Relaxed structures from a DFT study of these cases:
- the reaction MoO2Cl2 → MoO2Cl* + Cl* at a full inhibitor layer of hexamethyldisilazane (bound by SiMe3(NHSiMe3) → SiC3H10N* + SiC3H9*; 1.3 per nm²) on bare Mo(110)
- the reaction MoO2Cl2 → MoO2Cl* + Cl* at a full inhibitor layer of hexamethyldisilazane (bound by SiMe3(NHSiMe3) → SiC3H10N* + SiC3H9*; 1.3 per nm²), less one molecule per cell, on bare Mo(110)
- MoO2Cl2 adsorbed on a full inhibitor layer of hexamethyldisilazane (bound by SiMe3(NHSiMe3) → SiC3H10N* + SiC3H9*; 1.3 per nm²) on bare Mo(110)

They can include metastable forms and reference structures, such as a clean host or a free molecule. Learned potentials proposed many of the starting structures, and made any amorphous part.

A slab (C12Cl2H38Mo89N2O2Si4), relaxed in r2SCAN+rVV10 with the first 44 atoms held:
149
Lattice="12.9631 0 0 -6.1003 11.8623 0 0 0 27.5" pbc="T T F"
Mo 6.482 0 6
Mo 9.15 0.539 6
Mo 11.819 1.078 6
Mo 1.525 1.618 6
Mo 4.194 2.157 6
Mo 6.863 2.696 6
Mo 9.532 3.235 6
Mo -0.762 3.774 6
Mo 1.906 4.314 6
Mo 4.575 4.853 6
Mo 7.244 5.392 6
Mo -3.05 5.931 6
Mo -0.381 6.47 6
Mo 2.288 7.01 6
Mo 4.957 7.549 6
Mo 7.625 8.088 6
Mo -2.669 8.627 6
Mo 0 9.166 6
Mo 2.669 9.706 6
Mo 5.338 10.245 6
Mo -4.957 10.784 6
Mo -2.288 11.323 6
Mo 0 0 8.223
Mo 2.669 0.539 8.223
Mo 5.338 1.078 8.223
Mo 8.007 1.618 8.223
Mo 10.676 2.157 8.223
Mo 0.381 2.696 8.223
Mo 3.05 3.235 8.223
Mo 5.719 3.774 8.223
Mo 8.388 4.314 8.223
Mo -1.906 4.853 8.223
Mo 0.763 5.392 8.223
Mo 3.431 5.931 8.223
Mo 6.1 6.47 8.223
Mo 8.769 7.01 8.223
Mo -1.525 7.549 8.223
Mo 1.144 8.088 8.223
Mo 3.813 8.627 8.223
Mo 6.482 9.166 8.223
Mo -3.813 9.706 8.223
Mo -1.144 10.245 8.223
Mo 1.525 10.784 8.223
Mo 4.194 11.323 8.223
Mo 9.153 0.566 10.447
Mo 1.549 1.601 10.445
Mo 4.219 2.14 10.438
Mo 9.554 3.222 10.449
Mo 7.248 5.372 10.445
Mo -0.393 6.488 10.425
Mo 4.927 7.539 10.447
Mo 0.006 9.171 10.444
Mo 2.67 9.733 10.443
Mo 11.83 1.087 10.478
Mo 6.877 2.715 10.46
Mo -0.747 3.775 10.484
Mo 1.898 4.3 10.464
Mo 4.594 4.867 10.49
Mo 9.908 5.926 10.455
Mo 2.285 7.009 10.484
Mo 7.621 8.072 10.47
Mo -2.669 8.645 10.473
Mo 5.313 10.238 10.461
Mo -4.961 10.781 10.462
Mo -2.303 11.303 10.475
Mo 0.37 11.859 10.459
Mo 5.348 1.083 12.527
Mo -1.89 4.903 12.525
Mo -1.546 7.551 12.545
Mo 6.527 9.157 12.516
Mo 1.499 10.815 12.531
Mo 8.055 1.614 12.565
Mo 3.076 3.27 12.574
Mo 8.425 4.273 12.641
Mo 8.75 7.004 12.554
Mo 1.123 8.127 12.563
Mo 6.827 11.781 12.608
Mo 2.634 0.575 12.676
Mo 10.694 2.107 12.679
Mo 0.358 2.608 12.711
Mo 5.753 3.753 12.695
Mo 0.751 5.47 12.728
Mo 3.365 5.885 12.697
Mo 6.13 6.454 12.708
Mo 3.771 8.657 12.706
Mo -3.823 9.747 12.717
Mo -1.152 10.235 12.707
Mo 4.222 11.319 12.659
O 2.037 2.333 14.119
N -1.1 2.766 14.396
N 3.989 10.056 14.399
H 9.5 3.946 14.491
Cl 4.485 7.093 14.506
H 5.265 2.916 14.644
H -1.096 3.771 14.629
H 8.358 8.895 14.558
H -0.23 9.84 14.597
Mo 1.976 4.241 14.689
O 0.411 5.24 14.684
Si 6.999 4.971 14.835
H 4.917 9.863 14.782
Si -2.74 10.78 14.842
H 1.072 11.62 14.886
H 0.521 0.222 14.991
H 1.252 8.213 15.123
C 8.825 4.491 15.194
C 6.008 3.391 15.34
C -1.066 10.001 15.325
H 5.711 11.513 15.269
C -4.023 9.446 15.353
H 8.595 0.604 15.46
H 9.359 5.381 15.53
H 6.709 2.596 15.604
C 12.626 0.242 15.686
H -1.247 9.008 15.74
C 1.841 11.619 15.676
Si 2.886 10.069 15.781
H -3.527 8.649 15.912
H 4.042 1.017 15.985
Si -0.885 1.996 15.97
H 8.734 3.782 16.021
C 1.837 8.533 15.997
H -4.804 9.903 15.963
C 3.22 0.307 16.115
H 2.29 0.863 16.071
H -0.615 10.64 16.086
H 5.382 3.651 16.196
H 7.195 7.109 16.153
C 6.78 6.115 16.336
H 2.452 7.679 16.287
H 9.638 1.723 16.587
Cl 3.187 4.915 16.578
H 5.737 6.214 16.628
H 6.862 11.625 16.61
H 1.317 11.805 16.62
H 1.428 2.728 16.69
H 1.116 8.708 16.802
C 0.393 2.884 17.004
C 10.553 2.082 17.051
H 0.207 3.959 17.064
H -2.785 11.716 17.108
H 7.327 5.662 17.17
C 3.951 10.159 17.318
H 10.393 3.116 17.367
H 4.645 9.313 17.353
H 4.533 11.078 17.371
H 10.724 1.494 17.958
H 0.338 2.496 18.027
H 3.328 10.104 18.215

A slab (C6Cl2H19Mo89NO2Si2), relaxed in r2SCAN+rVV10 with the first 44 atoms held:
121
Lattice="12.9631 0 0 -6.1003 11.8623 0 0 0 25" pbc="T T F"
Mo 6.482 0 6
Mo 9.15 0.539 6
Mo 11.819 1.078 6
Mo 1.525 1.618 6
Mo 4.194 2.157 6
Mo 6.863 2.696 6
Mo 9.532 3.235 6
Mo -0.762 3.774 6
Mo 1.906 4.314 6
Mo 4.575 4.853 6
Mo 7.244 5.392 6
Mo -3.05 5.931 6
Mo -0.381 6.47 6
Mo 2.288 7.01 6
Mo 4.957 7.549 6
Mo 7.625 8.088 6
Mo -2.669 8.627 6
Mo 0 9.166 6
Mo 2.669 9.706 6
Mo 5.338 10.245 6
Mo -4.957 10.784 6
Mo -2.288 11.323 6
Mo 0 0 8.223
Mo 2.669 0.539 8.223
Mo 5.338 1.078 8.223
Mo 8.007 1.618 8.223
Mo 10.676 2.157 8.223
Mo 0.381 2.696 8.223
Mo 3.05 3.235 8.223
Mo 5.719 3.774 8.223
Mo 8.388 4.314 8.223
Mo -1.906 4.853 8.223
Mo 0.763 5.392 8.223
Mo 3.431 5.931 8.223
Mo 6.1 6.47 8.223
Mo 8.769 7.01 8.223
Mo -1.525 7.549 8.223
Mo 1.144 8.088 8.223
Mo 3.813 8.627 8.223
Mo 6.482 9.166 8.223
Mo -3.813 9.706 8.223
Mo -1.144 10.245 8.223
Mo 1.525 10.784 8.223
Mo 4.194 11.323 8.223
Mo 1.493 1.634 10.441
Mo 4.213 2.165 10.436
Mo 6.892 2.704 10.438
Mo 4.932 7.533 10.44
Mo 7.605 8.062 10.444
Mo -2.635 8.617 10.437
Mo 9.155 0.542 10.45
Mo 11.809 1.08 10.474
Mo 9.542 3.23 10.457
Mo -0.762 3.788 10.476
Mo 1.913 4.318 10.461
Mo 4.577 4.871 10.452
Mo 7.237 5.377 10.451
Mo 9.908 5.92 10.471
Mo -0.379 6.466 10.463
Mo 2.281 7.02 10.458
Mo -0.004 9.169 10.463
Mo 2.674 9.721 10.478
Mo 5.339 10.25 10.498
Mo -4.966 10.803 10.464
Mo -2.291 11.318 10.479
Mo 0.367 11.849 10.487
Mo 8.784 6.949 12.542
Mo 2.782 0.658 12.585
Mo 5.417 1.176 12.634
Mo 8.03 1.617 12.561
Mo 10.712 2.112 12.584
Mo 0.418 2.679 12.603
Mo 3.069 3.308 12.575
Mo 5.725 3.774 12.599
Mo -1.87 4.844 12.58
Mo 0.767 5.427 12.607
Mo 3.415 5.962 12.589
Mo -1.572 7.565 12.619
Mo 1.115 8.108 12.563
Mo 6.464 9.074 12.557
Mo -3.919 9.628 12.576
Mo 1.483 10.784 12.608
Mo 8.418 4.27 12.719
Mo 6.097 6.453 12.709
Mo 3.765 8.627 12.666
Mo 4.238 11.332 12.674
Mo -1.175 10.257 12.769
Mo -6.058 11.847 12.783
O 4.318 0.138 14.014
O 7.476 10.115 14.022
N 4.23 9.941 14.366
Mo -3.582 11.003 14.52
H 9.366 4.28 14.612
H 6.125 7.405 14.622
H 5.19 9.907 14.719
Si 6.693 4.77 14.832
H 1.006 10.823 14.828
Cl 0.789 0.925 15.019
Cl -1.776 9.31 15.05
C 8.516 4.424 15.337
H 8.133 0.305 15.429
C 6.356 6.586 15.356
H 1.777 7.951 15.589
C 1.742 11.129 15.604
Si 3.205 9.984 15.808
H 5.863 2.681 15.943
H 8.536 3.504 15.925
H 7.225 6.968 15.896
H 4.639 3.954 16.002
H 8.862 5.259 15.952
H 5.484 6.584 16.014
C 5.708 3.751 16.091
H 3.346 7.539 16.269
C 2.557 8.295 16.276
H 1.137 11.094 16.518
H 4.709 11.624 16.897
H 6.032 4.013 17.105
C 4.305 10.644 17.167
H 2.125 8.326 17.281
H 5.153 9.976 17.346
H 3.763 10.748 18.11

A slab (C6Cl2H19Mo89NO2Si2), relaxed in r2SCAN+rVV10 with the first 44 atoms held:
121
Lattice="12.9631 0 0 -6.1003 11.8623 0 0 0 25" pbc="T T F"
Mo 6.482 0 6
Mo 9.15 0.539 6
Mo 11.819 1.078 6
Mo 1.525 1.618 6
Mo 4.194 2.157 6
Mo 6.863 2.696 6
Mo 9.532 3.235 6
Mo -0.762 3.774 6
Mo 1.906 4.314 6
Mo 4.575 4.853 6
Mo 7.244 5.392 6
Mo -3.05 5.931 6
Mo -0.381 6.47 6
Mo 2.288 7.01 6
Mo 4.957 7.549 6
Mo 7.625 8.088 6
Mo -2.669 8.627 6
Mo 0 9.166 6
Mo 2.669 9.706 6
Mo 5.338 10.245 6
Mo -4.957 10.784 6
Mo -2.288 11.323 6
Mo 0 0 8.223
Mo 2.669 0.539 8.223
Mo 5.338 1.078 8.223
Mo 8.007 1.618 8.223
Mo 10.676 2.157 8.223
Mo 0.381 2.696 8.223
Mo 3.05 3.235 8.223
Mo 5.719 3.774 8.223
Mo 8.388 4.314 8.223
Mo -1.906 4.853 8.223
Mo 0.763 5.392 8.223
Mo 3.431 5.931 8.223
Mo 6.1 6.47 8.223
Mo 8.769 7.01 8.223
Mo -1.525 7.549 8.223
Mo 1.144 8.088 8.223
Mo 3.813 8.627 8.223
Mo 6.482 9.166 8.223
Mo -3.813 9.706 8.223
Mo -1.144 10.245 8.223
Mo 1.525 10.784 8.223
Mo 4.194 11.323 8.223
Mo 9.145 0.551 10.441
Mo 1.515 1.638 10.436
Mo 9.53 3.233 10.449
Mo -0.354 6.462 10.439
Mo 2.319 7.005 10.448
Mo -4.988 10.821 10.395
Mo -2.311 11.326 10.435
Mo 11.802 1.089 10.467
Mo 4.193 2.148 10.463
Mo 6.86 2.696 10.47
Mo -0.769 3.779 10.467
Mo 1.922 4.311 10.465
Mo 4.589 4.858 10.474
Mo 7.237 5.386 10.471
Mo 9.896 5.934 10.48
Mo 4.96 7.556 10.479
Mo 7.613 8.091 10.482
Mo -2.653 8.625 10.458
Mo 0.013 9.141 10.465
Mo 2.677 9.709 10.494
Mo 5.318 10.233 10.476
Mo 0.374 11.86 10.459
Mo 0.03 0.047 12.534
Mo -3.899 9.768 12.537
Mo 2.687 0.569 12.622
Mo 5.362 1.056 12.602
Mo 8.022 1.607 12.573
Mo 10.677 2.121 12.587
Mo 0.387 2.693 12.606
Mo 3.021 3.233 12.574
Mo -1.857 4.812 12.575
Mo 0.772 5.402 12.56
Mo 3.402 5.96 12.587
Mo 6.519 9.162 12.612
Mo 1.579 10.87 12.586
Mo 5.683 3.738 12.665
Mo 8.43 4.263 12.692
Mo 6.123 6.471 12.694
Mo 8.808 6.945 12.68
Mo -1.521 7.49 12.651
Mo 1.114 8.122 12.679
Mo 3.752 8.611 12.673
Mo -1.1 10.244 12.655
Mo 4.25 11.326 12.689
O -0.505 8.702 14.025
O -2.874 7.087 14.276
Mo -2.581 9.049 14.434
N 4.252 9.914 14.37
H 9.363 4.196 14.628
H 5.004 2.938 14.694
Si 6.788 4.832 14.733
H 5.892 7.305 14.733
H 5.222 9.865 14.702
H 1.025 10.331 14.815
Cl -1.9 11.659 14.751
Cl 7.944 9.529 14.961
H 7.899 0.053 15.188
C 5.621 3.499 15.44
C 8.548 4.472 15.356
C 6.234 6.506 15.436
C 1.665 10.883 15.528
H 2.46 7.692 15.849
H 8.949 5.354 15.857
Si 3.294 10.03 15.854
H 6.189 2.728 15.964
H 8.527 3.616 16.035
H 7.041 6.97 16.005
H 4.883 3.949 16.108
H 5.367 6.331 16.075
H 1.057 10.919 16.438
H 10.587 0.19 16.634
C 2.963 8.34 16.572
H 3.894 7.854 16.869
C 4.301 11.056 17.045
H 5.273 10.594 17.24
H 2.328 8.415 17.46
H 3.793 11.172 18.005

A slab (C6H19Mo88NSi2), relaxed in r2SCAN+rVV10 with the first 44 atoms held:
116
Lattice="12.9631 0 0 -6.1003 11.8623 0 0 0 25" pbc="T T F"
Mo 6.482 0 6
Mo 9.15 0.539 6
Mo 11.819 1.078 6
Mo 1.525 1.618 6
Mo 4.194 2.157 6
Mo 6.863 2.696 6
Mo 9.532 3.235 6
Mo -0.762 3.774 6
Mo 1.906 4.314 6
Mo 4.575 4.853 6
Mo 7.244 5.392 6
Mo -3.05 5.931 6
Mo -0.381 6.47 6
Mo 2.288 7.01 6
Mo 4.957 7.549 6
Mo 7.625 8.088 6
Mo -2.669 8.627 6
Mo 0 9.166 6
Mo 2.669 9.706 6
Mo 5.338 10.245 6
Mo -4.957 10.784 6
Mo -2.288 11.323 6
Mo 0 0 8.223
Mo 2.669 0.539 8.223
Mo 5.338 1.078 8.223
Mo 8.007 1.618 8.223
Mo 10.676 2.157 8.223
Mo 0.381 2.696 8.223
Mo 3.05 3.235 8.223
Mo 5.719 3.774 8.223
Mo 8.388 4.314 8.223
Mo -1.906 4.853 8.223
Mo 0.763 5.392 8.223
Mo 3.431 5.931 8.223
Mo 6.1 6.47 8.223
Mo 8.769 7.01 8.223
Mo -1.525 7.549 8.223
Mo 1.144 8.088 8.223
Mo 3.813 8.627 8.223
Mo 6.482 9.166 8.223
Mo -3.813 9.706 8.223
Mo -1.144 10.245 8.223
Mo 1.525 10.784 8.223
Mo 4.194 11.323 8.223
Mo -0.381 6.471 10.448
Mo -2.667 8.632 10.446
Mo -4.954 10.796 10.444
Mo 9.147 0.544 10.461
Mo 11.803 1.085 10.465
Mo 1.523 1.621 10.456
Mo 4.198 2.149 10.454
Mo 6.874 2.698 10.46
Mo 9.531 3.238 10.456
Mo -0.762 3.78 10.463
Mo 1.911 4.31 10.458
Mo 4.574 4.863 10.467
Mo 7.24 5.385 10.469
Mo 9.904 5.93 10.469
Mo 2.292 7.008 10.457
Mo 4.952 7.541 10.458
Mo 7.619 8.085 10.476
Mo 0.005 9.163 10.455
Mo 2.681 9.711 10.481
Mo 5.329 10.243 10.482
Mo -2.287 11.321 10.453
Mo 0.38 11.857 10.458
Mo 6.557 9.179 12.534
Mo 0.025 0.017 12.607
Mo 2.668 0.545 12.591
Mo 5.323 1.094 12.586
Mo 8.006 1.617 12.559
Mo 10.682 2.135 12.592
Mo 0.379 2.689 12.594
Mo 3.046 3.231 12.602
Mo 5.707 3.762 12.603
Mo -1.875 4.863 12.566
Mo 0.772 5.394 12.604
Mo 3.419 5.929 12.584
Mo 8.809 7.029 12.562
Mo -1.516 7.554 12.605
Mo 1.142 8.074 12.585
Mo -3.798 9.725 12.61
Mo -1.17 10.23 12.586
Mo 1.463 10.795 12.608
Mo 8.401 4.303 12.713
Mo 6.087 6.467 12.711
Mo 3.766 8.63 12.662
Mo 4.239 11.313 12.667
N 4.168 9.915 14.37
H 9.365 4.379 14.611
H 6.104 7.432 14.59
H 5.131 9.889 14.719
Si 6.69 4.797 14.812
H 0.946 10.84 14.832
C 8.511 4.489 15.336
C 6.283 6.602 15.328
H 8.121 0.292 15.408
H 1.63 7.965 15.569
C 1.699 11.127 15.599
Si 3.133 9.945 15.804
H 5.909 2.693 15.928
H 8.551 3.568 15.92
H 5.371 6.583 15.928
H 7.114 6.985 15.927
H 4.641 3.922 15.958
H 8.833 5.332 15.953
C 5.715 3.758 16.064
H 3.209 7.479 16.172
C 2.447 8.26 16.235
H 1.104 11.126 16.52
H 4.639 11.55 16.942
H 6.015 4.04 17.079
C 4.225 10.569 17.187
H 2.054 8.267 17.257
H 5.064 9.891 17.367
H 3.672 10.663 18.125

A slab (C6Cl2H19Mo89NO2Si2), relaxed in r2SCAN+rVV10 with the first 44 atoms held:
121
Lattice="12.9631 0 0 -6.1003 11.8623 0 0 0 25" pbc="T T F"
Mo 6.482 0 6
Mo 9.15 0.539 6
Mo 11.819 1.078 6
Mo 1.525 1.618 6
Mo 4.194 2.157 6
Mo 6.863 2.696 6
Mo 9.532 3.235 6
Mo -0.762 3.774 6
Mo 1.906 4.314 6
Mo 4.575 4.853 6
Mo 7.244 5.392 6
Mo -3.05 5.931 6
Mo -0.381 6.47 6
Mo 2.288 7.01 6
Mo 4.957 7.549 6
Mo 7.625 8.088 6
Mo -2.669 8.627 6
Mo 0 9.166 6
Mo 2.669 9.706 6
Mo 5.338 10.245 6
Mo -4.957 10.784 6
Mo -2.288 11.323 6
Mo 0 0 8.223
Mo 2.669 0.539 8.223
Mo 5.338 1.078 8.223
Mo 8.007 1.618 8.223
Mo 10.676 2.157 8.223
Mo 0.381 2.696 8.223
Mo 3.05 3.235 8.223
Mo 5.719 3.774 8.223
Mo 8.388 4.314 8.223
Mo -1.906 4.853 8.223
Mo 0.763 5.392 8.223
Mo 3.431 5.931 8.223
Mo 6.1 6.47 8.223
Mo 8.769 7.01 8.223
Mo -1.525 7.549 8.223
Mo 1.144 8.088 8.223
Mo 3.813 8.627 8.223
Mo 6.482 9.166 8.223
Mo -3.813 9.706 8.223
Mo -1.144 10.245 8.223
Mo 1.525 10.784 8.223
Mo 4.194 11.323 8.223
Mo 1.546 1.59 10.419
Mo 9.523 3.237 10.444
Mo 9.893 5.962 10.431
Mo -2.664 8.648 10.444
Mo -2.257 11.307 10.442
Mo 6.481 0.003 10.459
Mo 9.163 0.568 10.465
Mo 11.818 1.085 10.49
Mo 4.191 2.157 10.463
Mo 6.869 2.705 10.473
Mo -0.771 3.773 10.462
Mo 1.899 4.305 10.464
Mo 4.578 4.864 10.472
Mo 7.23 5.378 10.467
Mo -0.393 6.472 10.471
Mo 2.291 7.002 10.468
Mo 4.951 7.543 10.456
Mo 7.61 8.097 10.461
Mo 0.008 9.157 10.469
Mo 2.681 9.721 10.465
Mo 5.327 10.253 10.466
Mo -4.946 10.796 10.451
Mo 8.789 7.023 12.523
Mo 6.566 9.187 12.536
Mo 2.709 0.543 12.596
Mo 5.309 1.062 12.582
Mo 8.008 1.604 12.571
Mo 0.416 2.68 12.606
Mo 3.051 3.279 12.553
Mo -1.987 4.821 12.557
Mo 3.429 5.967 12.587
Mo 1.222 8.162 12.577
Mo -3.76 9.675 12.586
Mo -1.139 10.202 12.587
Mo 1.484 10.811 12.593
Mo 6.863 11.803 12.619
Mo 5.7 3.761 12.666
Mo 8.389 4.323 12.681
Mo 6.093 6.506 12.689
Mo -1.468 7.512 12.693
Mo 3.803 8.658 12.674
Mo 4.233 11.305 12.672
Mo 10.622 2.107 12.838
Mo 0.835 5.416 12.762
O -0.908 5.944 13.951
N 4.204 9.932 14.387
Mo -0.788 3.883 14.521
Cl 1.147 0.971 14.563
H 4.955 2.994 14.684
H 9.272 4.283 14.726
H 5.934 7.426 14.662
H 5.182 9.929 14.697
O 11.044 2.43 14.769
Si 6.717 4.904 14.753
H 1.278 11.391 15.125
Cl 1.38 4.885 15.29
C 5.482 3.627 15.444
C 8.442 4.508 15.439
C 6.22 6.627 15.396
H 1.41 8.329 15.461
H 8.72 0.524 15.721
Si 3.237 9.986 15.874
C 2.076 11.45 15.882
H 4.675 4.117 15.992
H 8.812 5.363 16.011
H 5.336 6.532 16.032
H 7.046 7.065 15.959
H 2.874 7.524 16.019
H 5.995 2.905 16.082
H 8.399 3.622 16.076
C 2.26 8.419 16.147
H 1.563 11.503 16.849
H 5.081 11.103 17.096
H 1.851 8.403 17.163
C 4.497 10.19 17.24
H 5.193 9.347 17.264
H 4.018 10.25 18.22
